Relaxed structures from a DFT study of interstitial H at the C core of the basal 90° Shockley partial in SiC (P63mc)

They can include metastable forms and reference structures, such as a clean host or a free molecule. Learned potentials proposed many of the starting structures, and made any amorphous part.

The host after the guest has left (448 C and 448 Si atoms), relaxed in r2SCAN:
896
Lattice="19.5304 -20.1947 -1.4829 17.7455 20.1947 1.5496 0 0 12.3107" pbc="T T T"
Si 5.343 -2.235 -0.067
C 19.095 -17.972 -0.023
Si 20.891 -17.346 -0.017
C 20.977 -15.452 0.002
C 15.684 -15.428 -0.011
Si 17.458 -14.805 -0.002
Si 22.769 -14.825 0.012
C 17.498 -12.913 0.016
C 22.811 -12.92 0.03
Si 15.735 -12.282 0.014
Si 21.039 -12.288 0.026
C 10.429 -10.412 0.024
C 15.739 -10.404 0.029
C 21.053 -10.393 0.039
Si 13.966 -9.788 0.03
Si 19.274 -9.765 0.037
Si 24.618 -9.746 0.049
C 8.653 -7.941 0.015
C 13.95 -7.913 0.045
C 29.973 -7.826 0.05
Si 10.427 -7.354 0.043
Si 15.708 -7.277 0.047
C 31.814 -5.319 0.028
Si 6.955 -4.81 -0.004
Si 28.181 -4.575 0.033
C 7.041 -2.921 -0.031
C 33.735 -2.814 -0.001
C 28.17 -2.602 -0.002
Si 31.966 -2.152 -0.02
Si 13.547 0.239 0.05
Si 26.382 -12.309 0.05
C 26.397 -10.393 0.053
C 19.255 -7.869 0.051
C 24.617 -7.829 0.06
Si 21.027 -7.234 0.058
Si 26.401 -7.177 0.063
C 10.433 -5.506 0.071
C 15.667 -5.399 0.061
C 20.976 -5.342 0.074
C 26.386 -5.256 0.075
Si 12.185 -4.883 0.053
Si 17.412 -4.742 0.068
Si 22.744 -4.694 0.084
C 12.197 -3.051 0.064
C 17.313 -2.851 0.081
C 22.628 -2.8 0.111
Si 15.529 -2.245 0.078
Si 20.803 -2.19 0.1
Si 26.227 -2.074 0.124
C 15.338 -0.357 0.078
C 20.582 -0.306 0.117
Si 18.777 0.317 0.098
Si 10.515 -2.39 0.194
Si 24.046 0.371 0.182
C 25.84 -0.219 0.291
C 11.023 -0.561 0.66
C 29.619 -0.195 1.301
C 12.538 -0.526 1.413
C 8.122 -0.405 1.378
C 2.906 -0.316 1.434
Si 4.722 0.299 1.406
Si 31.408 0.384 1.426
Si 18.238 -17.336 1.518
C 18.323 -15.445 1.535
Si 14.829 -14.78 1.531
Si 20.105 -14.814 1.543
C 14.854 -12.898 1.55
Si 7.777 -7.329 1.547
C 7.798 -5.466 1.538
C 4.438 -2.865 1.477
C 30.999 -2.76 1.531
Si 7.912 -2.303 1.501
Si 2.709 -2.211 1.472
Si 34.668 -2.188 1.532
Si 29.209 -2.051 1.498
C 34.874 -0.294 1.496
Si 36.675 0.331 1.513
C 4.915 2.189 1.46
C 31.581 2.273 1.5
Si 6.748 2.783 1.476
Si 33.355 2.879 1.517
Si 28.161 3.022 1.522
C 6.804 4.688 1.512
C 28.174 4.87 1.539
Si 29.944 5.45 1.539
C 12.204 9.773 1.547
Si 10.428 10.437 1.542
Si 15.775 10.402 1.548
C 15.801 12.305 1.531
C 21.109 12.293 1.541
Si 17.586 12.93 1.531
Si 22.882 12.905 1.546
Si 12.243 12.972 1.527
C 17.647 14.823 1.514
C 22.926 14.786 1.531
Si 14.1 15.482 1.507
Si 19.438 15.454 1.514
C 19.554 17.351 1.489
Si 17.809 17.995 1.483
C 23.646 -15.467 1.55
C 20.149 -12.915 1.561
C 25.483 -12.938 1.585
Si 13.089 -12.275 1.55
Si 18.381 -12.288 1.558
Si 23.708 -12.292 1.574
C 13.088 -10.409 1.566
C 18.39 -10.4 1.573
C 23.724 -10.387 1.585
Si 11.314 -9.806 1.567
Si 16.616 -9.774 1.572
Si 21.942 -9.755 1.582
Si 27.29 -9.745 1.594
C 11.307 -7.945 1.581
C 16.596 -7.886 1.587
C 21.931 -7.852 1.595
C 27.297 -7.818 1.599
Si 13.065 -7.315 1.592
Si 18.358 -7.251 1.592
Si 23.709 -7.209 1.601
Si 29.081 -7.171 1.587
C 13.042 -5.449 1.613
C 18.306 -5.364 1.609
C 23.67 -5.31 1.618
C 29.094 -5.236 1.574
Si 9.558 -4.874 1.598
Si 14.781 -4.788 1.604
Si 20.063 -4.718 1.616
Si 30.925 -4.661 1.563
Si 25.449 -4.645 1.624
C 9.588 -3.016 1.649
C 14.71 -2.907 1.616
C 19.946 -2.825 1.636
Si 12.942 -2.355 1.595
Si 18.14 -2.21 1.629
C 17.926 -0.325 1.639
Si 16.11 0.293 1.63
C 10.332 2.083 1.649
C 15.93 2.186 1.613
C 21.246 2.229 1.627
C 26.426 2.392 1.631
Si 12.219 2.69 1.602
Si 17.693 2.829 1.613
Si 22.984 2.879 1.633
C 12.195 4.624 1.579
C 17.606 4.718 1.594
C 22.917 4.764 1.603
Si 8.61 5.298 1.561
Si 13.992 5.3 1.582
Si 19.372 5.363 1.595
Si 24.66 5.436 1.591
C 8.628 7.226 1.553
C 13.978 7.218 1.567
C 19.335 7.256 1.577
C 24.641 7.307 1.576
C 29.951 7.319 1.558
Si 12.196 7.857 1.561
Si 17.552 7.873 1.572
Si 22.868 7.901 1.577
Si 28.178 7.924 1.562
C 17.549 9.767 1.555
C 22.859 9.775 1.565
Si 21.092 10.403 1.558
Si 26.398 10.389 1.569
C 25.355 -2.745 1.66
Si 23.492 -2.156 1.656
C 23.22 -0.278 1.706
Si 21.42 0.338 1.662
Si 9.849 0.215 1.82
Si 26.622 0.547 1.873
Si 28.829 0.548 2.803
Si 7.273 0.236 2.908
C 7.015 -2.956 3.024
Si 5.316 -2.251 3.018
C 5.492 -0.352 2.966
C 32.234 -0.265 2.98
Si 2.055 0.321 2.987
Si 34.031 0.346 3.029
C 7.603 2.127 3.038
C 2.227 2.212 3.004
C 29.003 2.395 3.04
Si 4.037 2.83 3.009
Si 30.762 2.942 3.045
C 14.977 14.838 3.049
Si 16.78 15.463 3.049
C 16.894 17.361 3.027
C 19.094 -17.973 3.057
Si 20.89 -17.346 3.064
C 20.976 -15.452 3.081
C 15.684 -15.428 3.067
Si 17.458 -14.805 3.076
Si 22.768 -14.824 3.092
C 17.497 -12.912 3.093
C 22.811 -12.919 3.109
Si 15.735 -12.282 3.092
Si 21.038 -12.287 3.104
Si 26.382 -12.308 3.131
C 10.428 -10.412 3.102
C 15.738 -10.404 3.108
C 21.052 -10.393 3.117
C 26.397 -10.392 3.131
Si 13.965 -9.787 3.109
Si 19.274 -9.765 3.115
Si 24.618 -9.745 3.127
C 8.652 -7.938 3.09
C 13.949 -7.912 3.127
C 19.256 -7.869 3.129
C 24.617 -7.829 3.138
C 29.974 -7.826 3.127
Si 10.423 -7.341 3.114
Si 15.705 -7.273 3.13
Si 21.027 -7.233 3.136
Si 26.401 -7.176 3.14
C 10.415 -5.485 3.136
C 15.659 -5.392 3.149
C 31.814 -5.319 3.105
Si 6.943 -4.83 3.062
Si 12.146 -4.815 3.143
Si 17.402 -4.736 3.149
Si 28.182 -4.575 3.111
C 33.735 -2.814 3.077
C 28.171 -2.602 3.076
Si 31.967 -2.152 3.057
C 15.173 -0.358 3.131
Si 13.269 0.228 3.107
C 13.182 2.126 3.134
C 34.199 2.236 3.054
Si 14.98 2.785 3.135
C 9.495 4.645 3.128
C 14.911 4.684 3.124
C 20.27 4.737 3.138
C 25.542 4.836 3.131
C 30.808 4.815 3.073
Si 5.918 5.342 3.053
Si 11.3 5.282 3.116
Si 16.692 5.338 3.126
Si 22.026 5.384 3.137
Si 27.297 5.469 3.089
C 11.302 7.21 3.1
C 16.661 7.24 3.11
C 21.993 7.271 3.118
C 27.293 7.33 3.099
Si 9.524 7.865 3.093
Si 14.875 7.86 3.103
Si 20.216 7.884 3.113
Si 25.518 7.919 3.112
C 9.535 9.788 3.082
C 14.879 9.763 3.087
C 20.208 9.77 3.098
C 25.513 9.781 3.108
Si 13.103 10.411 3.083
Si 18.438 10.402 3.091
Si 23.741 10.398 3.102
C 13.127 12.324 3.068
C 18.461 12.299 3.073
C 23.748 12.275 3.088
Si 14.92 12.941 3.066
Si 20.238 12.922 3.076
C 20.294 14.812 3.058
Si 22.075 15.433 3.06
C 20.976 -5.342 3.152
C 26.387 -5.256 3.152
Si 22.743 -4.693 3.162
C 12.092 -2.917 3.158
C 17.286 -2.843 3.164
C 22.627 -2.799 3.189
Si 10.316 -2.362 3.238
Si 15.485 -2.237 3.159
Si 20.8 -2.188 3.178
Si 26.228 -2.074 3.202
C 20.577 -0.305 3.194
Si 18.769 0.318 3.174
C 18.6 2.21 3.154
C 23.864 2.262 3.178
Si 9.468 2.726 3.167
Si 20.352 2.85 3.16
Si 25.566 2.974 3.167
Si 24.048 0.371 3.259
C 25.842 -0.219 3.368
C 9.738 -0.543 3.583
C 8.215 -0.552 4.274
C 29.619 -0.196 4.378
C 2.888 -0.317 4.535
Si 4.691 0.301 4.519
Si 31.408 0.384 4.504
C 17.994 19.89 4.537
Si 18.237 -17.335 4.596
C 23.644 -15.465 4.632
C 18.322 -15.444 4.613
Si 14.828 -14.78 4.608
Si 20.103 -14.813 4.621
C 14.853 -12.897 4.627
C 20.148 -12.915 4.639
Si 13.088 -12.274 4.628
Si 18.381 -12.287 4.636
C 13.086 -10.408 4.643
Si 11.313 -9.801 4.642
Si 16.616 -9.772 4.65
Si 7.771 -7.336 4.625
C 7.786 -5.478 4.615
Si 30.926 -4.661 4.641
C 4.431 -2.875 4.564
C 30.999 -2.76 4.609
Si 7.872 -2.386 4.569
Si 2.704 -2.214 4.559
Si 34.668 -2.188 4.611
Si 29.209 -2.051 4.576
C 34.874 -0.294 4.575
Si 36.675 0.331 4.595
C 4.902 2.192 4.553
C 31.581 2.273 4.577
Si 6.735 2.79 4.573
Si 33.355 2.879 4.594
Si 28.162 3.022 4.6
C 6.799 4.693 4.6
C 28.174 4.87 4.617
Si 29.944 5.45 4.616
C 8.627 7.228 4.636
C 13.985 7.229 4.645
C 29.951 7.319 4.636
Si 12.198 7.857 4.637
Si 17.552 7.873 4.646
Si 28.177 7.925 4.64
C 12.204 9.773 4.623
C 17.549 9.766 4.631
C 22.858 9.774 4.641
Si 10.428 10.437 4.619
Si 15.774 10.401 4.624
Si 21.09 10.401 4.634
Si 26.399 10.391 4.646
C 15.801 12.305 4.608
C 21.104 12.289 4.618
Si 17.586 12.929 4.608
Si 22.877 12.898 4.623
Si 12.243 12.972 4.605
C 17.646 14.823 4.592
C 22.916 14.776 4.606
Si 14.1 15.482 4.584
Si 19.437 15.453 4.593
C 19.553 17.35 4.569
Si 17.807 17.994 4.563
C 25.481 -12.937 4.665
Si 23.707 -12.291 4.653
C 18.39 -10.399 4.65
C 23.724 -10.387 4.662
Si 21.942 -9.755 4.659
Si 27.291 -9.745 4.672
C 11.303 -7.936 4.654
C 16.596 -7.885 4.665
C 21.932 -7.852 4.672
C 27.297 -7.817 4.676
Si 13.058 -7.299 4.662
Si 18.358 -7.249 4.669
Si 23.71 -7.209 4.679
Si 29.081 -7.17 4.665
C 13.024 -5.423 4.68
C 18.305 -5.361 4.685
C 23.671 -5.31 4.695
C 29.095 -5.236 4.652
Si 9.55 -4.897 4.686
Si 14.76 -4.761 4.684
Si 20.061 -4.716 4.693
Si 25.45 -4.645 4.701
C 14.654 -2.867 4.7
C 19.94 -2.823 4.71
C 25.356 -2.745 4.737
Si 12.864 -2.267 4.716
Si 18.129 -2.206 4.7
Si 23.493 -2.156 4.732
C 17.894 -0.322 4.697
Si 16.056 0.294 4.682
Si 21.422 0.339 4.735
C 10.474 2.101 4.727
C 15.913 2.187 4.677
C 21.247 2.23 4.703
C 26.426 2.392 4.709
Si 12.274 2.755 4.687
Si 17.684 2.827 4.683
Si 22.984 2.879 4.709
C 12.223 4.66 4.659
C 17.602 4.717 4.668
C 22.917 4.764 4.679
Si 8.607 5.301 4.652
Si 14.007 5.319 4.66
Si 19.37 5.361 4.67
Si 24.66 5.436 4.669
C 19.334 7.256 4.654
C 24.641 7.307 4.654
Si 22.867 7.9 4.654
C 9.56 -3.063 4.753
C 12.519 -0.389 4.751
C 23.222 -0.277 4.782
Si 10.653 0.206 4.959
Si 26.623 0.547 4.951
Si 7.465 0.213 5.903
Si 28.829 0.548 5.881
C 5.597 -0.354 6.008
C 19.092 -17.971 6.135
Si 20.887 -17.344 6.143
C 15.684 -15.427 6.144
Si 6.94 -4.845 6.148
C 7.011 -2.975 6.12
Si 5.33 -2.249 6.093
Si 31.967 -2.152 6.135
C 32.233 -0.265 6.058
Si 2.05 0.322 6.076
Si 34.03 0.346 6.107
C 7.664 2.114 6.088
C 2.223 2.215 6.088
C 34.198 2.236 6.132
C 29.003 2.395 6.117
Si 4.034 2.834 6.094
Si 30.762 2.942 6.123
Si 5.916 5.343 6.136
C 13.127 12.325 6.146
Si 14.921 12.941 6.144
C 14.977 14.838 6.127
C 20.291 14.808 6.137
Si 22.072 15.425 6.141
Si 16.78 15.463 6.127
C 16.895 17.361 6.107
C 20.974 -15.45 6.16
Si 17.457 -14.804 6.153
Si 22.765 -14.822 6.17
C 17.496 -12.911 6.171
C 22.809 -12.918 6.187
Si 15.733 -12.281 6.169
Si 21.037 -12.286 6.181
Si 26.385 -12.309 6.207
C 10.429 -10.41 6.179
C 15.736 -10.402 6.184
C 21.052 -10.392 6.194
C 26.398 -10.393 6.209
Si 13.964 -9.783 6.183
Si 19.274 -9.764 6.192
Si 24.619 -9.746 6.205
C 8.651 -7.941 6.169
C 13.946 -7.904 6.197
C 19.257 -7.868 6.205
C 24.618 -7.829 6.215
C 29.974 -7.825 6.205
Si 10.423 -7.347 6.196
Si 15.703 -7.266 6.203
Si 21.027 -7.233 6.212
Si 26.401 -7.176 6.218
C 10.417 -5.496 6.222
C 15.654 -5.383 6.218
C 20.977 -5.341 6.227
C 26.387 -5.255 6.23
C 31.814 -5.319 6.183
Si 12.148 -4.818 6.226
Si 17.401 -4.734 6.224
Si 22.744 -4.693 6.238
Si 28.182 -4.575 6.188
C 17.286 -2.841 6.238
C 33.735 -2.814 6.155
C 28.171 -2.602 6.153
Si 15.488 -2.227 6.237
Si 20.801 -2.188 6.25
C 15.242 -0.343 6.243
Si 18.766 0.32 6.235
C 13.23 2.164 6.229
C 18.598 2.212 6.224
Si 9.527 2.699 6.234
Si 15.008 2.809 6.22
Si 20.351 2.851 6.233
Si 25.566 2.974 6.245
C 9.516 4.631 6.202
C 14.927 4.702 6.203
C 20.27 4.737 6.214
C 25.541 4.836 6.209
C 30.807 4.815 6.15
Si 11.312 5.292 6.197
Si 16.702 5.347 6.204
Si 22.026 5.384 6.214
Si 27.297 5.469 6.166
C 11.305 7.216 6.179
C 16.667 7.247 6.189
C 21.994 7.271 6.195
C 27.292 7.33 6.177
Si 9.526 7.868 6.173
Si 14.88 7.867 6.181
Si 20.217 7.884 6.19
Si 25.518 7.919 6.189
C 9.536 9.79 6.16
C 14.88 9.767 6.166
C 20.207 9.769 6.175
C 25.512 9.781 6.185
Si 13.103 10.412 6.16
Si 18.437 10.402 6.167
Si 23.739 10.394 6.179
C 18.459 12.298 6.151
C 23.744 12.269 6.166
Si 20.236 12.92 6.153
C 12.09 -2.934 6.259
C 22.628 -2.799 6.264
Si 10.327 -2.394 6.326
Si 26.228 -2.074 6.279
C 20.576 -0.304 6.261
Si 13.41 0.272 6.263
Si 24.048 0.372 6.335
C 23.864 2.262 6.255
C 25.842 -0.219 6.446
C 9.896 -0.561 6.645
C 8.313 -0.544 7.331
C 29.618 -0.195 7.456
C 4.444 -2.87 7.644
Si 7.902 -2.378 7.641
Si 2.716 -2.212 7.636
C 2.927 -0.316 7.602
Si 4.758 0.297 7.573
Si 31.407 0.384 7.582
C 4.928 2.189 7.621
Si 6.769 2.773 7.633
Si 17.807 17.994 7.644
C 17.991 19.89 7.622
Si 18.235 -17.334 7.674
C 23.647 -15.466 7.704
C 18.321 -15.443 7.691
Si 14.828 -14.78 7.686
Si 20.103 -14.812 7.699
C 14.854 -12.898 7.705
C 20.148 -12.914 7.716
C 25.482 -12.939 7.739
Si 13.088 -12.274 7.704
Si 18.38 -12.286 7.713
Si 23.708 -12.291 7.729
C 13.087 -10.409 7.718
C 18.39 -10.399 7.727
C 23.724 -10.387 7.74
Si 11.313 -9.802 7.721
Si 16.616 -9.772 7.725
Si 21.942 -9.755 7.737
Si 27.291 -9.744 7.75
C 11.305 -7.939 7.734
C 16.596 -7.884 7.737
C 21.932 -7.852 7.749
Si 7.772 -7.338 7.705
Si 13.062 -7.303 7.738
Si 18.359 -7.249 7.744
Si 29.081 -7.17 7.743
C 7.79 -5.481 7.699
C 29.094 -5.236 7.73
Si 30.926 -4.661 7.719
C 30.998 -2.76 7.686
Si 34.667 -2.188 7.69
Si 29.209 -2.051 7.653
C 34.872 -0.294 7.654
Si 36.672 0.332 7.674
C 31.58 2.273 7.655
Si 33.354 2.879 7.672
Si 28.161 3.022 7.677
C 6.811 4.683 7.67
C 12.234 4.67 7.741
C 17.612 4.724 7.747
C 28.174 4.87 7.694
Si 8.62 5.289 7.725
Si 14.017 5.328 7.739
Si 19.376 5.365 7.749
Si 24.66 5.436 7.746
Si 29.944 5.45 7.694
C 8.631 7.222 7.712
C 13.989 7.236 7.723
C 19.338 7.258 7.732
C 24.641 7.307 7.731
C 29.95 7.319 7.713
Si 12.201 7.861 7.716
Si 17.556 7.877 7.725
Si 22.867 7.9 7.732
Si 28.178 7.926 7.717
C 12.205 9.776 7.702
C 17.55 9.769 7.709
C 22.857 9.773 7.72
Si 10.429 10.439 7.697
Si 15.775 10.404 7.702
Si 21.089 10.4 7.712
Si 26.398 10.389 7.724
C 15.801 12.306 7.686
C 21.103 12.286 7.696
Si 17.586 12.93 7.687
Si 22.875 12.893 7.701
Si 12.243 12.973 7.683
C 17.646 14.822 7.671
C 22.913 14.769 7.687
Si 14.1 15.482 7.663
Si 19.437 15.452 7.673
C 19.553 17.348 7.653
C 27.297 -7.817 7.754
Si 23.71 -7.209 7.756
C 13.032 -5.431 7.756
C 18.308 -5.362 7.757
C 23.671 -5.31 7.772
Si 9.555 -4.903 7.771
Si 14.767 -4.762 7.76
Si 20.064 -4.717 7.768
Si 25.449 -4.645 7.779
C 9.575 -3.07 7.848
C 14.671 -2.869 7.778
C 19.949 -2.824 7.785
C 25.355 -2.745 7.814
Si 12.889 -2.266 7.798
Si 18.144 -2.207 7.773
Si 23.492 -2.156 7.808
C 12.603 -0.381 7.845
C 17.939 -0.321 7.774
Si 16.132 0.303 7.763
Si 21.419 0.338 7.808
C 10.512 2.09 7.812
C 15.939 2.197 7.758
C 21.244 2.23 7.779
C 26.425 2.392 7.786
Si 12.306 2.768 7.773
Si 17.7 2.835 7.762
Si 22.983 2.879 7.786
C 22.917 4.764 7.757
C 23.22 -0.278 7.857
Si 26.621 0.547 8.029
Si 10.735 0.196 8.072
Si 7.524 0.216 8.994
Si 28.828 0.548 8.959
C 5.64 -0.352 9.085
C 32.232 -0.265 9.135
Si 2.066 0.323 9.142
C 19.094 -17.971 9.21
Si 20.891 -17.344 9.216
C 20.976 -15.45 9.235
C 15.684 -15.427 9.222
Si 17.457 -14.805 9.231
Si 22.768 -14.824 9.244
C 17.497 -12.912 9.249
Si 15.735 -12.282 9.247
C 8.653 -7.939 9.25
Si 6.952 -4.831 9.229
C 7.041 -2.954 9.205
C 33.734 -2.814 9.233
C 28.17 -2.601 9.231
Si 5.351 -2.244 9.172
Si 31.966 -2.152 9.213
Si 34.028 0.347 9.185
C 7.687 2.114 9.164
C 2.23 2.215 9.159
C 34.197 2.237 9.21
C 29.003 2.395 9.195
Si 4.043 2.832 9.16
Si 30.762 2.942 9.201
C 30.807 4.815 9.228
Si 5.92 5.34 9.205
Si 27.296 5.469 9.244
Si 9.528 7.869 9.248
C 9.536 9.791 9.237
C 14.881 9.769 9.244
Si 13.104 10.414 9.239
Si 18.438 10.403 9.247
C 13.127 12.326 9.224
C 18.46 12.299 9.23
C 23.745 12.268 9.245
Si 14.921 12.941 9.222
Si 20.238 12.921 9.232
C 14.977 14.838 9.205
C 20.295 14.81 9.216
Si 22.077 15.428 9.22
Si 16.78 15.463 9.206
C 16.893 17.361 9.185
C 22.811 -12.919 9.263
Si 21.038 -12.287 9.259
Si 26.383 -12.308 9.282
C 10.429 -10.412 9.257
C 15.739 -10.405 9.261
C 21.053 -10.392 9.272
C 26.397 -10.392 9.286
Si 13.967 -9.789 9.259
Si 19.274 -9.764 9.269
Si 24.618 -9.745 9.282
C 13.952 -7.916 9.269
C 19.256 -7.869 9.282
C 24.617 -7.829 9.293
C 29.974 -7.825 9.283
Si 10.426 -7.347 9.278
Si 15.707 -7.272 9.277
Si 21.027 -7.233 9.29
Si 26.401 -7.176 9.296
C 10.424 -5.495 9.307
C 15.665 -5.391 9.29
C 20.977 -5.342 9.305
C 26.386 -5.255 9.308
C 31.814 -5.319 9.261
Si 12.159 -4.83 9.301
Si 17.411 -4.738 9.298
Si 22.745 -4.693 9.316
Si 28.181 -4.575 9.266
C 12.116 -2.947 9.332
C 17.309 -2.846 9.31
C 22.63 -2.8 9.342
Si 15.524 -2.23 9.306
Si 20.806 -2.189 9.328
C 15.324 -0.343 9.304
C 20.587 -0.306 9.343
Si 13.521 0.273 9.312
Si 18.785 0.319 9.318
C 13.26 2.166 9.31
C 18.603 2.212 9.307
C 23.862 2.262 9.333
Si 9.556 2.687 9.315
Si 15.028 2.817 9.3
Si 20.354 2.852 9.314
Si 25.565 2.973 9.323
C 9.526 4.626 9.279
C 14.937 4.708 9.282
C 20.272 4.738 9.293
C 25.541 4.836 9.286
Si 11.318 5.295 9.275
Si 16.709 5.352 9.283
Si 22.027 5.385 9.293
C 11.307 7.219 9.257
C 16.67 7.25 9.267
C 21.994 7.272 9.274
C 27.292 7.33 9.254
Si 14.883 7.87 9.26
Si 20.218 7.885 9.27
Si 25.518 7.919 9.267
C 20.208 9.77 9.254
C 25.513 9.781 9.264
Si 23.739 10.394 9.258
Si 10.361 -2.393 9.417
Si 26.227 -2.074 9.357
Si 24.045 0.371 9.413
C 25.839 -0.219 9.523
C 9.978 -0.555 9.801
C 8.378 -0.522 10.45
C 29.618 -0.195 10.534
Si 4.761 0.3 10.639
C 4.447 -2.865 10.715
Si 7.938 -2.354 10.735
Si 2.718 -2.21 10.708
Si 29.208 -2.051 10.731
C 2.93 -0.314 10.672
C 34.873 -0.294 10.729
Si 36.675 0.332 10.746
Si 31.407 0.384 10.66
C 4.926 2.192 10.689
C 31.58 2.273 10.733
Si 6.762 2.78 10.697
Si 33.354 2.879 10.75
C 6.809 4.687 10.739
C 17.647 14.823 10.748
Si 14.1 15.482 10.74
Si 19.439 15.453 10.75
C 19.556 17.35 10.727
Si 17.81 17.995 10.719
C 18.001 19.891 10.694
Si 18.237 -17.335 10.75
C 23.648 -15.467 10.78
C 18.323 -15.444 10.768
Si 14.828 -14.78 10.764
Si 20.104 -14.813 10.776
C 14.854 -12.898 10.783
C 20.149 -12.915 10.794
C 25.483 -12.939 10.816
Si 13.089 -12.275 10.783
Si 18.381 -12.287 10.791
Si 23.708 -12.292 10.807
C 13.089 -10.409 10.797
C 18.391 -10.4 10.805
C 23.724 -10.387 10.817
Si 11.314 -9.806 10.799
Si 16.616 -9.774 10.803
Si 21.942 -9.755 10.815
Si 27.29 -9.745 10.827
C 11.309 -7.945 10.812
C 16.597 -7.887 10.816
C 21.931 -7.852 10.827
C 27.297 -7.817 10.832
Si 7.777 -7.327 10.785
Si 13.07 -7.321 10.809
Si 18.36 -7.251 10.823
Si 23.709 -7.209 10.834
Si 29.081 -7.171 10.821
C 7.801 -5.462 10.781
C 13.052 -5.461 10.819
C 18.31 -5.365 10.837
C 29.094 -5.236 10.807
Si 14.783 -4.779 10.833
Si 20.066 -4.719 10.847
Si 30.925 -4.661 10.797
C 14.715 -2.889 10.843
C 30.998 -2.76 10.764
Si 34.667 -2.188 10.766
C 12.769 -0.408 10.834
Si 16.155 0.299 10.846
C 15.939 2.193 10.846
Si 17.701 2.834 10.846
Si 28.161 3.022 10.755
C 12.239 4.672 10.818
C 17.611 4.723 10.827
C 22.917 4.764 10.836
C 28.174 4.87 10.772
Si 8.615 5.3 10.79
Si 14.019 5.329 10.816
Si 19.376 5.365 10.829
Si 24.66 5.436 10.824
Si 29.944 5.45 10.772
C 8.629 7.228 10.784
C 13.99 7.236 10.8
C 19.337 7.258 10.811
C 24.641 7.306 10.809
C 29.951 7.319 10.791
Si 12.201 7.861 10.794
Si 17.555 7.877 10.805
Si 22.868 7.9 10.811
Si 28.178 7.925 10.794
C 12.205 9.775 10.78
C 17.55 9.769 10.789
C 22.859 9.774 10.799
Si 10.429 10.439 10.775
Si 15.775 10.403 10.782
Si 21.091 10.402 10.791
Si 26.399 10.39 10.803
C 15.801 12.306 10.765
C 21.106 12.29 10.775
Si 17.586 12.93 10.765
Si 22.879 12.899 10.779
Si 12.243 12.973 10.761
C 22.923 14.777 10.765
C 23.67 -5.31 10.851
Si 9.572 -4.886 10.859
Si 25.449 -4.645 10.857
C 19.954 -2.826 10.864
C 25.355 -2.745 10.893
Si 12.95 -2.301 10.853
Si 18.152 -2.21 10.853
Si 23.492 -2.156 10.888
C 17.954 -0.324 10.858
C 23.22 -0.278 10.938
Si 21.42 0.337 10.892
C 10.541 2.08 10.907
C 21.245 2.229 10.859
C 26.425 2.392 10.864
Si 12.32 2.772 10.85
Si 22.983 2.879 10.866
C 9.617 -3.039 10.955
Si 11.008 0.19 11.147
Si 26.62 0.546 11.106
Si 28.828 0.548 12.037
Si 7.495 0.245 12.098
C 5.617 -0.344 12.157
C 32.233 -0.265 12.212
Si 2.059 0.323 12.212
C 7.658 2.14 12.229
C 2.229 2.215 12.233
Si 4.042 2.831 12.233
Si 34.03 0.347 12.262
C 34.199 2.237 12.287
C 29.003 2.395 12.273
Si 30.762 2.942 12.279
C 9.509 4.646 12.339
C 30.807 4.815 12.306
Si 5.92 5.34 12.28
Si 11.306 5.29 12.347
Si 27.297 5.469 12.322
C 11.305 7.216 12.333
C 16.665 7.245 12.345
C 27.293 7.33 12.332
Si 9.526 7.867 12.324
Si 14.878 7.863 12.34
Si 20.217 7.885 12.348
Si 25.518 7.919 12.345
C 9.535 9.789 12.314
C 14.879 9.765 12.324
C 20.209 9.771 12.333
C 25.513 9.781 12.342
Si 13.103 10.412 12.317
Si 18.438 10.403 12.325
Si 23.742 10.398 12.336
C 13.127 12.325 12.302
C 18.462 12.299 12.308
C 23.749 12.275 12.323
Si 14.921 12.941 12.3
Si 20.239 12.923 12.309
C 14.977 14.838 12.283
C 20.297 14.812 12.293
Si 22.08 15.433 12.295
Si 16.78 15.463 12.282
C 16.894 17.361 12.261
C 13.239 2.131 12.393
C 18.602 2.21 12.39
C 23.863 2.262 12.411
Si 9.508 2.724 12.362
Si 15.011 2.805 12.385
Si 20.354 2.85 12.394
Si 25.565 2.973 12.401
C 14.925 4.696 12.361
C 20.271 4.737 12.372
C 25.541 4.835 12.364
Si 16.701 5.345 12.363
Si 22.027 5.385 12.371
C 21.994 7.272 12.352
C 17.997 19.891 13.767
